Relaxed structures from a DFT study of the reaction Hf(NMe2)4 → Hf(NMe2)3* + NMe2* (dissociative adsorption) on monolayer h-BN

They can include metastable forms, forms that only their symmetry keeps from distorting, and reference structures, such as a clean host or a free molecule. Many lattices were held, and may come from another functional. Learned potentials proposed many of the starting structures, and made any amorphous part.

A slab (25 B, 8 C, 24 H, 1 Hf and 29 N atoms), relaxed in r2SCAN+rVV10 with the first atom held:
87
Lattice="12.5026 0 0 -6.2513 10.8276 0 0 0 20" pbc="T T F"
B 0 1.444 6.028
N 3.748 0.724 5.828
N 6.251 0.723 5.813
B 5 1.445 5.787
B 7.501 1.445 5.796
N 2.495 2.891 5.834
N 4.999 2.889 5.754
N 7.503 2.889 5.755
N 10.008 2.89 5.84
B 3.746 3.612 5.804
B 6.251 3.611 5.76
B 8.756 3.611 5.803
N 6.251 5.054 5.799
B 4.998 5.775 5.85
B 7.504 5.775 5.847
N 1.247 0.726 5.93
N 8.753 0.724 5.855
B 2.497 1.45 5.854
B 10.004 1.448 5.882
N 3.748 5.054 5.867
N 8.755 5.053 5.865
N 4.999 7.218 5.912
N 7.502 7.218 5.905
B 6.251 7.939 5.918
N -3.751 9.385 5.925
N -1.25 9.385 5.943
N 3.749 9.384 5.948
B -5.001 10.107 5.927
B -2.498 10.104 5.891
B -0.001 10.105 5.904
B 2.497 10.105 5.915
N 11.253 0.725 5.969
B -2.494 5.768 6.039
B 2.494 5.767 6.039
N -2.5 7.217 6.043
N 2.498 7.217 6.046
B -3.745 7.937 5.951
B 3.743 7.937 5.961
N 1.248 9.385 5.955
N 6.251 9.385 5.953
B 4.999 10.106 5.95
B -1.266 3.622 6.074
B 1.266 3.622 6.076
B -1.236 7.936 6.085
B 1.235 7.936 6.09
N -0.001 2.89 6.195
N -1.275 5.038 6.244
N 1.274 5.038 6.241
N -0.001 7.236 6.27
B 0.001 5.77 6.659
H 8.802 2.222 8.344
H 3.697 2.684 8.276
H 9.325 3.909 8.373
N 0.008 5.676 8.364
H 2.635 0.598 8.506
H 2.092 6.035 8.531
H -2.102 5.747 8.63
H -1.301 7.323 8.646
H 1.079 7.469 8.726
H 0.934 0.478 8.939
C 9.381 2.962 8.916
H 2.94 4.163 8.869
C 1.153 6.397 8.95
N 1.721 2.438 8.984
C 3.018 3.083 9.044
Hf 0.006 3.536 9.016
C -1.204 6.275 8.958
N 10.751 2.54 9.1
H 10.497 0.431 9.167
C 1.862 1.006 9.173
C 10.818 1.272 9.803
H 8.87 3.091 9.886
H 3.509 2.935 10.021
H -1.151 6.243 10.05
H 1.169 6.271 10.037
H 11.838 1.06 10.145
H 2.155 0.755 10.207
H 10.18 1.283 10.7
N 0.017 4.01 11.003
H -2.079 4.07 11.211
H 2.112 4.069 11.235
C -1.173 4.164 11.814
C 1.199 4.151 11.827
H -1.199 5.149 12.311
H 1.22 5.127 12.34
H -1.217 3.406 12.613
H 1.238 3.378 12.612

A slab (25 B, 8 C, 24 H, 1 Hf and 29 N atoms), relaxed in r2SCAN+rVV10 with the first atom held:
87
Lattice="12.5026 0 0 -6.2513 10.8276 0 0 0 20" pbc="T T F"
B 0 1.444 6.028
N 1.25 0.721 6.04
N 11.253 0.722 5.996
B 2.499 1.445 6.035
B 5.002 1.444 6.045
B 10.006 1.444 6.034
N 0.001 2.887 6.039
N 2.502 2.887 5.999
N 5.002 2.887 6.025
N 10.003 2.888 6.046
B -1.248 3.609 6.041
B 1.252 3.607 6.034
B 3.75 3.608 6.016
B 6.252 3.609 6.045
N -1.25 5.052 6.022
N 3.752 5.052 6.036
N 8.753 5.053 6.048
B -2.499 5.774 6.032
B 0 5.772 6.049
B 2.501 5.774 6.049
B 5.002 5.774 6.047
N -2.5 7.218 6.036
B -3.75 7.94 6.047
B 3.751 7.94 6.047
B 6.252 7.94 6.046
N 3.751 9.383 6.029
N 6.252 9.384 6.036
B -5.001 10.107 6.044
B 2.501 10.106 6.047
B 5.002 10.107 6.015
N 3.751 0.722 6.053
N 6.253 0.722 6.062
N 8.754 0.722 6.052
B 7.503 1.443 6.059
N 7.503 2.887 6.058
B 8.754 3.609 6.052
N 1.252 5.052 6.05
N 6.252 5.052 6.052
B 7.503 5.774 6.051
N 0 7.217 6.062
N 2.501 7.218 6.061
N 5.002 7.218 6.05
N 7.502 7.218 6.051
B -1.25 7.94 6.052
B 1.251 7.94 6.064
N -3.75 9.384 6.055
N -1.25 9.384 6.065
N 1.251 9.383 6.064
B -2.5 10.106 6.059
B 0.001 10.106 6.066
H 3.771 2.477 8.515
H -1.446 6.46 8.502
H 4.068 10.738 8.495
H 2.962 4.027 8.764
H 5.808 10.708 8.807
H -2.4 5.036 8.929
H 1.058 6.371 8.874
H 9.06 2.059 8.977
H 2.544 0.369 9.12
C 11.097 0.204 9.216
C 3.14 3.046 9.214
C -1.592 5.689 9.272
N 11.089 1.628 9.457
N 1.895 2.362 9.479
N -0.381 4.935 9.506
C 9.766 2.1 9.824
C 0.748 5.81 9.77
C 2.138 1.002 9.929
Hf 0.01 2.993 9.967
H 3.735 3.191 10.133
H 1.622 5.235 10.109
H 4.651 10.458 10.14
H 9.803 3.145 10.165
H -1.931 6.206 10.185
H 1.209 0.523 10.269
H 0.522 6.544 10.561
H 9.336 1.513 10.651
H 2.847 0.964 10.772
N -0.115 2.952 12.011
H -0.476 0.88 12.066
H 0.174 5.006 12.348
C -0.306 1.721 12.746
C 0.051 4.075 12.907
H 0.566 1.472 13.375
H 11.324 1.781 13.418
H 0.931 3.957 13.561
H -0.824 4.199 13.567

A slab (25 B, 8 C, 24 H, 1 Hf and 29 N atoms), relaxed in r2SCAN+rVV10 with the first atom held:
87
Lattice="12.5026 0 0 -6.2513 10.8276 0 0 0 20" pbc="T T F"
B 0 1.444 6.028
N 1.249 0.722 6.005
N 3.749 0.722 6.036
N 6.25 0.722 6.028
N 8.751 0.722 6.014
N 11.252 0.721 6.02
B 2.498 1.444 6.031
B 5 1.444 6.025
B 7.5 1.444 6.005
B 10.002 1.445 6.009
N 2.499 2.888 6.035
N 5 2.887 6.006
N 7.501 2.887 5.975
N 10.001 2.887 5.983
B -1.251 3.607 6.031
B 1.248 3.61 6.045
B 3.749 3.609 6.005
B 6.25 3.609 5.981
B 8.752 3.609 5.972
N -1.252 5.052 6.038
N 1.249 5.053 6.014
N 3.75 5.053 5.973
N 6.25 5.053 5.971
N 8.751 5.053 5.975
B -2.501 5.774 6.009
B -0.001 5.773 6.032
B 2.498 5.774 5.992
B 5 5.774 5.972
B 7.501 5.774 5.973
N -2.502 7.218 6.017
N -0.001 7.218 6.033
N 2.499 7.218 6.004
N 5 7.218 5.98
N 7.501 7.218 5.98
B -3.752 7.94 5.997
B -1.251 7.94 6.032
B 1.249 7.94 6.024
B 3.75 7.94 5.997
B 6.25 7.94 5.977
N -3.752 9.384 5.999
N -1.251 9.384 6.037
N 1.249 9.384 6.034
N 3.75 9.384 6.008
N 6.25 9.384 5.977
B -5.002 10.107 5.99
B -2.502 10.106 6.025
B -0.001 10.106 6.036
B 2.499 10.106 6.021
B 5 10.105 5.999
N -0.001 2.886 6.052
H 8.738 3.206 8.464
H 2.635 5.176 8.468
H -4.686 10.212 8.594
H 6.094 10.617 8.615
H 0.401 6.277 8.788
H 9.442 0.814 8.851
H 9.872 4.491 8.9
H 2.859 3.527 9.071
C 9.439 3.546 9.241
C -5.507 10.576 9.233
C 2.402 4.495 9.299
N 10.469 2.565 9.493
N 0.976 4.357 9.49
C 0.333 5.64 9.686
N 1.05 1.043 9.794
C 9.904 1.252 9.752
H 3.15 0.774 9.918
H -0.734 5.514 9.916
H -5.663 9.811 10.015
H 10.678 0.548 10.092
Hf -0.086 2.72 10.07
H 8.839 3.748 10.144
H 2.899 4.91 10.194
H 9.129 1.284 10.536
H 0.781 6.201 10.523
C 2.283 1.006 10.558
H 2.482 1.975 11.033
H 2.25 0.251 11.36
N -0.205 3.054 12.083
H 1.643 4.05 12.197
H 10.412 2.161 12.349
C -1.302 2.644 12.933
C 0.838 3.699 12.851
H 0.454 4.574 13.4
H -1.755 3.505 13.453
H 1.282 3.02 13.599
H -0.978 1.934 13.711

A slab (25 B, 8 C, 24 H, 1 Hf and 29 N atoms), relaxed in r2SCAN+rVV10 with the first atom held:
87
Lattice="12.5026 0 0 -6.2513 10.8276 0 0 0 20" pbc="T T F"
B 0 1.444 6.028
N 1.25 0.722 6.025
N 3.75 0.722 5.997
N 6.25 0.722 6.003
N 8.752 0.722 6.005
N 11.253 0.722 6.001
B 2.498 1.444 6.005
B 5 1.444 6
B 7.501 1.444 6.01
B 10.004 1.445 6.013
N -0.001 2.888 6.036
N 2.499 2.888 5.988
N 5 2.887 6.011
N 7.5 2.887 6.025
N 10.001 2.888 6.024
B -1.251 3.609 6.028
B 1.249 3.609 6.019
B 3.748 3.609 6.006
B 6.25 3.609 6.027
B 8.752 3.609 6.03
N -1.252 5.053 6.002
N 1.25 5.053 6.021
N 3.75 5.053 6.032
N 6.25 5.053 6.04
N 8.751 5.053 6.038
B -2.5 5.774 6.015
B -0.001 5.772 6.013
B 2.499 5.774 6.027
B 5 5.775 6.04
B 7.501 5.775 6.043
N -2.501 7.218 6.011
N -0.001 7.218 6.009
N 2.5 7.219 6.027
N 5 7.219 6.045
N 7.501 7.218 6.046
B -3.751 7.94 6.029
B -1.251 7.94 6.005
B 1.25 7.94 6.013
B 3.75 7.941 6.031
B 6.251 7.941 6.046
N -3.751 9.384 6.028
N -1.251 9.383 6.005
N 1.25 9.384 6.005
N 3.75 9.384 6.017
N 6.251 9.384 6.042
B -5.001 10.107 6.034
B -2.501 10.106 6.009
B -0.001 10.106 6.004
B 2.5 10.106 6.006
B 5.001 10.108 6.018
H 9.925 0.135 8.448
H -1.128 6.556 8.472
H 3.373 1.729 8.58
H 8.795 2.353 8.81
H 2.867 3.41 8.788
H 1.332 6.182 8.794
H -2.25 5.292 8.984
H 5.354 10.777 8.97
C 10.636 0.369 9.254
C 2.903 2.436 9.283
C -1.346 5.836 9.274
N 10.734 1.794 9.48
N -0.24 4.928 9.49
H -4.366 10.727 9.539
N 1.581 1.999 9.667
C 9.43 2.386 9.711
C 1 5.653 9.702
Hf -0.189 2.958 10.022
H 9.522 3.44 10.007
H 1.813 4.972 9.991
H 3.578 2.515 10.153
H -1.574 6.423 10.179
H 4.027 10.665 10.153
C 1.622 0.68 10.272
H 8.886 1.874 10.522
H 0.906 6.403 10.505
H 0.646 0.407 10.695
H 2.353 0.629 11.096
N -0.427 2.971 12.054
H 11.031 1.152 12.157
H 0.572 4.801 12.338
C -1.028 1.902 12.819
C 0.121 3.992 12.92
H -0.294 1.39 13.465
H 10.674 2.276 13.48
H 0.898 3.589 13.592
H -0.656 4.441 13.561

A slab (25 B, 8 C, 24 H, 1 Hf and 29 N atoms), relaxed in r2SCAN+rVV10 with the first atom held:
87
Lattice="12.5026 0 0 -6.2513 10.8276 0 0 0 20" pbc="T T F"
B 0 1.444 6.028
N 1.25 0.72 6.028
N 3.75 0.719 6.043
N 8.752 0.72 6.041
N 11.253 0.72 6.03
B 2.5 1.442 6.036
B 10.003 1.442 6.037
N 0 2.886 6.029
N 2.5 2.886 6.033
N 10.002 2.885 6.037
B -1.25 3.607 6.045
B 1.249 3.607 6.042
N 6.251 9.382 6.037
B -5.001 10.104 6.038
B 5.001 10.104 6.039
N 6.251 0.72 6.061
B 5.001 1.441 6.056
B 7.502 1.442 6.056
N 5.001 2.885 6.064
N 7.502 2.886 6.066
B 3.75 3.607 6.055
B 6.251 3.607 6.074
B 8.753 3.607 6.059
N -1.25 5.051 6.059
N 1.25 5.051 6.054
N 3.751 5.051 6.067
N 6.252 5.051 6.083
N 8.752 5.051 6.073
B -2.5 5.772 6.07
B 0 5.772 6.062
B 2.5 5.773 6.064
B 5.001 5.773 6.079
B 7.502 5.773 6.081
N -2.5 7.216 6.074
N 0 7.216 6.072
N 2.5 7.216 6.072
N 5.001 7.217 6.077
N 7.502 7.217 6.079
B -3.75 7.938 6.069
B -1.25 7.938 6.071
B 1.25 7.939 6.071
B 3.751 7.938 6.07
B 6.252 7.939 6.065
N -3.751 9.382 6.054
N -1.25 9.382 6.066
N 1.25 9.382 6.067
N 3.751 9.381 6.058
B -2.5 10.104 6.055
B 0 10.104 6.066
B 2.501 10.104 6.056
H -0.003 0.119 8.523
H 9.126 1.931 8.571
H 3.424 2.097 8.558
H 10.062 4.221 8.635
H 2.349 4.348 8.631
H -5.307 9.549 9.053
H 5.417 9.501 9.116
C 6.296 10.148 9.282
C 2.984 1.889 9.546
H 9.828 0.684 9.621
H 2.785 0.813 9.603
C 9.58 1.749 9.558
C -2.055 3.974 9.638
C 2.01 4.07 9.642
N 1.771 2.648 9.767
N 10.757 2.566 9.768
H -1.166 4.593 9.805
H 1.098 4.643 9.848
H 8.798 1.957 10.309
H 3.759 2.129 10.295
H 2.782 4.417 10.35
H 9.682 4.294 10.365
Hf 0.031 1.91 10.555
N -6.174 10.713 10.614
H 5.528 9.029 11.611
H -5.204 9.088 11.557
C 6.394 9.71 11.649
N 0.033 2.568 12.476
H 2.117 2.792 12.62
H 6.408 10.185 12.633
H 10.441 2.517 12.659
C 1.218 2.921 13.23
C -1.175 2.765 13.252
H -1.276 3.81 13.589
H 1.188 3.969 13.57
H 1.326 2.294 14.13
H -1.185 2.132 14.154

A slab (25 B, 8 C, 24 H, 1 Hf and 29 N atoms), relaxed in r2SCAN+rVV10 with the first atom held:
87
Lattice="12.5026 0 0 -6.2513 10.8276 0 0 0 20" pbc="T T F"
B 0 1.444 6.028
N 4.998 2.913 5.734
B 3.761 3.639 5.737
N 3.745 0.749 5.798
N 6.246 0.748 5.832
B 2.505 1.469 5.826
B 5.004 1.472 5.776
N 2.495 2.917 5.776
N 3.75 5.081 5.785
B 5.014 5.799 5.822
N 5.001 7.248 5.838
B 6.255 7.963 5.844
N -3.752 9.412 5.85
B -2.501 10.131 5.838
N 1.249 0.749 5.903
B 6.266 3.625 5.891
N 6.251 5.08 5.883
B 2.509 5.806 5.869
N -2.502 7.246 5.946
N 2.5 7.246 5.894
N 7.501 7.249 5.859
B -3.752 7.963 5.882
B -1.258 7.965 5.933
B 1.248 7.97 5.926
B 3.754 7.97 5.867
N -1.253 9.41 5.869
N 1.249 9.412 5.908
N 3.751 9.415 5.896
N 6.25 9.414 5.863
B -5 10.124 5.861
B -0.002 10.138 5.867
B 2.498 10.147 5.929
B 4.999 10.133 5.896
N 8.75 0.754 6.006
N 11.256 0.753 5.98
B 7.492 1.496 5.971
B 1.278 3.644 5.967
N 1.253 5.076 5.974
B -0.012 5.801 6.046
B 7.515 5.794 5.955
N -0.002 7.242 5.981
B 9.994 1.488 6.098
N 7.475 2.909 6.079
B -2.532 5.797 6.089
B -1.292 3.639 6.23
N -1.252 5.079 6.157
N 8.742 5.101 6.156
N 0.028 2.907 6.295
N 10.014 2.9 6.303
B 8.696 3.654 6.665
H 4.094 2.928 8.244
N 8.613 3.683 8.232
H -0.025 0.122 8.437
H 2.948 4.267 8.367
H 7.823 5.622 8.442
H 9.22 1.696 8.558
H 7.456 1.919 8.605
Hf 0.321 2.967 8.666
H 6.616 4.335 8.678
C 7.681 4.612 8.834
H 3.431 0.69 8.905
C 8.43 2.392 8.854
C 3.291 3.352 8.863
H -1.454 6.101 8.887
N 2.206 2.401 9.04
H 4.576 10.698 9.019
H -1.974 4.43 9.078
C 11.819 0.253 9.307
H 0.939 6.718 9.256
N 0.112 4.789 9.449
C -1.288 5.195 9.491
C 2.702 1.152 9.588
N -0.746 1.643 9.72
H 1.889 0.444 9.751
H 3.733 3.637 9.83
H 8.46 2.489 9.946
H 7.837 4.651 9.922
H 2.032 5.495 9.939
C 0.996 5.836 9.912
H 5.96 10.439 10.111
H -1.606 5.408 10.523
H 3.208 1.316 10.551
H 10.057 1.326 10.932
H 0.72 6.16 10.925
C 11.041 1.81 10.969
H -1.612 2.87 11.187
H 11.603 1.362 11.802

A slab (25 B, 8 C, 24 H, 1 Hf and 29 N atoms), relaxed in r2SCAN+rVV10 with the first atom held:
87
Lattice="12.5026 0 0 -6.2513 10.8276 0 0 0 20" pbc="T T F"
B 0 1.444 6.028
N 4.997 2.914 5.727
B 3.759 3.639 5.72
N 6.245 0.749 5.835
N 3.744 0.75 5.798
B 2.503 1.47 5.82
B 5.003 1.473 5.776
N 2.494 2.917 5.758
N 3.748 5.082 5.761
B 5.013 5.8 5.808
N 4.999 7.248 5.831
B 6.253 7.964 5.843
B -2.503 10.132 5.841
N 1.249 0.75 5.906
B 1.275 3.643 5.947
B 6.265 3.626 5.883
N 6.25 5.081 5.872
B 2.508 5.807 5.852
B 7.514 5.795 5.949
N -2.504 7.247 5.945
N 2.499 7.247 5.885
N 7.5 7.25 5.858
B -3.754 7.964 5.883
B -1.259 7.967 5.931
B 1.247 7.971 5.922
B 3.753 7.971 5.862
N -3.753 9.413 5.852
N -1.255 9.411 5.873
N 1.247 9.413 5.911
N 3.75 9.416 5.898
N 6.249 9.415 5.869
B -5.001 10.126 5.865
B -0.004 10.139 5.871
B 2.497 10.147 5.931
B 4.998 10.133 5.902
N 8.749 0.754 6.005
N 11.256 0.753 5.986
B 7.491 1.496 5.969
N 1.251 5.076 5.963
B -0.013 5.803 6.038
N -0.003 7.243 5.976
B 9.993 1.488 6.095
N 7.475 2.91 6.071
N -1.254 5.08 6.149
N 8.741 5.102 6.15
B -2.533 5.799 6.085
B -1.295 3.639 6.208
N 0.025 2.911 6.274
N 10.012 2.901 6.291
B 8.696 3.655 6.655
H 4.054 3.139 8.239
N 8.615 3.682 8.224
H 2.879 4.457 8.325
H 7.818 5.619 8.436
H 0.021 0.26 8.483
H 9.225 1.696 8.55
H 7.46 1.915 8.592
Hf 0.287 3.115 8.652
H 6.613 4.329 8.659
C 8.432 2.39 8.845
C 3.243 3.565 8.847
C 7.676 4.607 8.823
H -1.527 6.234 8.836
H 3.445 0.912 9.006
N 2.179 2.597 9.055
H -2.029 4.556 9.051
H 4.634 10.798 9.077
H 0.86 6.879 9.216
C 11.865 0.389 9.352
N 0.049 4.943 9.419
C -1.354 5.337 9.452
C 2.702 1.388 9.663
N -0.742 1.786 9.735
H 3.681 3.887 9.803
H 1.906 0.669 9.858
H 8.458 2.487 9.937
H 7.825 4.643 9.913
H 1.958 5.672 9.92
C 0.92 6.002 9.88
H 6.028 10.605 10.169
H -1.676 5.562 10.48
H 3.201 1.611 10.618
H 0.632 6.333 10.888
H 10.077 1.44 10.961
C 11.042 1.96 10.981
H -1.65 3.02 11.17
H -0.88 1.557 11.825

A slab (25 B, 8 C, 24 H, 1 Hf and 29 N atoms), relaxed in r2SCAN+rVV10 with the first atom held:
87
Lattice="12.5026 0 0 -6.2513 10.8276 0 0 0 20" pbc="T T F"
B 0 1.444 6.028
N 3.742 0.75 5.672
N 6.244 0.752 5.736
B 2.501 1.47 5.736
B 5.001 1.474 5.68
N 2.489 2.916 5.725
N 4.992 2.916 5.677
B 3.754 3.64 5.695
N -3.757 9.413 5.75
N -1.257 9.41 5.741
B -2.506 10.132 5.715
B 6.26 3.627 5.84
N 3.744 5.082 5.759
N 6.245 5.083 5.837
B 2.502 5.808 5.823
B 5.008 5.801 5.785
N -2.508 7.245 5.843
N 2.495 7.249 5.834
N 4.995 7.25 5.795
N 7.495 7.251 5.788
B -3.758 7.964 5.788
B -1.264 7.966 5.813
B 1.242 7.972 5.833
B 3.749 7.973 5.819
B 6.249 7.967 5.785
N 1.244 9.415 5.813
N 6.245 9.417 5.808
B -5.005 10.128 5.794
B -0.006 10.141 5.757
N 1.248 0.752 5.855
B 7.488 1.5 5.906
B 1.276 3.647 5.949
N 1.244 5.08 5.916
B 7.51 5.797 5.898
N -0.009 7.242 5.865
N 3.746 9.419 5.854
B 2.493 10.15 5.87
B 4.995 10.139 5.86
N 8.745 0.757 5.968
N 11.252 0.758 5.966
N 7.471 2.911 6.029
B -2.537 5.797 6.013
B -0.02 5.801 5.953
B 9.989 1.493 6.091
N -1.259 5.078 6.094
N 8.737 5.103 6.101
B -1.301 3.642 6.23
N 0.028 2.912 6.297
N 10.004 2.9 6.332
B 8.672 3.67 6.647
H 4.063 2.655 8.178
N 8.512 3.739 8.214
H 2.805 1.429 8.358
H 8.527 1.637 8.386
H 8.087 5.795 8.42
H 0.143 5.738 8.523
H 10.66 0.094 8.597
Hf 0.333 2.891 8.632
H 6.648 4.751 8.553
H 6.948 2.364 8.695
C 3.241 2.32 8.825
C 8.041 2.513 8.822
C 7.734 4.824 8.776
H 3.587 4.979 8.815
H 6.641 9.836 8.767
H -1.568 5.983 8.894
H 10.514 1.806 9.007
N 2.244 3.364 9
N -0.037 1.019 9.219
C 11.02 0.869 9.29
C -0.62 5.602 9.301
C 2.839 4.581 9.518
C -5.589 10.612 9.498
H -4.509 10.756 9.457
N -0.74 4.206 9.681
H 2.08 5.346 9.685
H 3.673 2.015 9.789
H 8.237 2.505 9.905
H 7.814 4.824 9.874
H -0.327 6.226 10.158
H 10.682 0.614 10.305
H 9.785 4.312 10.381
H 3.351 4.394 10.473
H -5.844 10.231 10.497
C -1.721 4.021 10.732
H 10.744 2.977 11.049
H -1.462 4.63 11.61

A slab (25 B, 8 C, 24 H, 1 Hf and 29 N atoms), relaxed in r2SCAN+rVV10 with the first atom held:
87
Lattice="12.5026 0 0 -6.2513 10.8276 0 0 0 20" pbc="T T F"
B 0 1.444 6.028
N 1.25 0.737 5.916
N 3.748 0.734 5.867
N 6.247 0.736 5.948
B 2.504 1.45 5.869
B 5.004 1.458 5.909
N 2.501 2.9 5.855
N 4.998 2.901 5.923
B 3.763 3.622 5.889
N 3.75 5.068 5.91
B 5.018 5.786 5.942
N 5.003 7.233 5.934
N 7.503 7.234 5.949
B -3.752 7.951 5.939
B 3.759 7.96 5.946
B 6.258 7.952 5.925
N -3.751 9.398 5.887
N -1.251 9.397 5.908
N 6.252 9.399 5.916
B -5 10.115 5.898
B -2.502 10.118 5.885
B -0.001 10.127 5.933
N 11.258 0.739 6.01
B 1.268 3.604 5.996
N 6.252 5.067 6.027
B 2.523 5.796 6.01
N -2.5 7.232 5.998
N -0.001 7.233 5.978
N 2.502 7.232 5.98
B -1.259 7.957 5.955
B 1.251 7.962 5.969
N 1.251 9.399 5.964
N 3.753 9.401 5.958
B 2.501 10.136 5.994
B 5.003 10.124 5.951
N 8.752 0.739 6.075
B 7.495 1.482 6.09
B 10 1.475 6.124
B 6.268 3.611 6.064
B -0.02 5.809 6.116
B 7.518 5.782 6.07
N 0.018 2.905 6.169
N 7.479 2.894 6.234
B -1.282 3.604 6.243
N 1.253 5.062 6.182
B -2.532 5.791 6.195
N 10.016 2.889 6.298
N -1.24 5.069 6.298
N 8.749 5.092 6.263
B 8.735 3.633 6.756
N 8.753 3.661 8.325
H 0.761 1.39 8.464
Hf 0.554 4.427 8.526
H 2.938 6.354 8.515
H 9.578 1.751 8.624
H 4.334 5.27 8.602
H 7.767 5.505 8.571
H 7.801 1.782 8.719
H 6.704 4.095 8.797
H -2.028 6.974 8.774
C 8.726 2.355 8.946
C 7.736 4.48 8.951
H -2.086 5.215 9.022
H 11.692 0.928 9.138
H 4.054 2.954 9.089
N 2.486 4.365 9.095
C 3.372 5.518 9.073
H 0.103 8.197 9.132
C 0.107 1.503 9.335
N -0.168 6.115 9.313
C -1.625 6.151 9.382
N -0.182 2.897 9.609
H 2.513 2.358 9.741
C 3.169 3.227 9.686
H 1.507 7.309 9.762
C 0.418 7.357 9.771
H 8.771 2.449 10.038
H 7.896 4.521 10.038
H 3.584 5.87 10.094
H 0.618 1.029 10.188
H -1.96 6.305 10.419
H 3.518 3.456 10.704
H 0.098 7.587 10.798
H 10.703 2.417 10.884
C -0.896 3.039 10.867
H -1.195 4.076 11.034
H -0.261 2.728 11.71
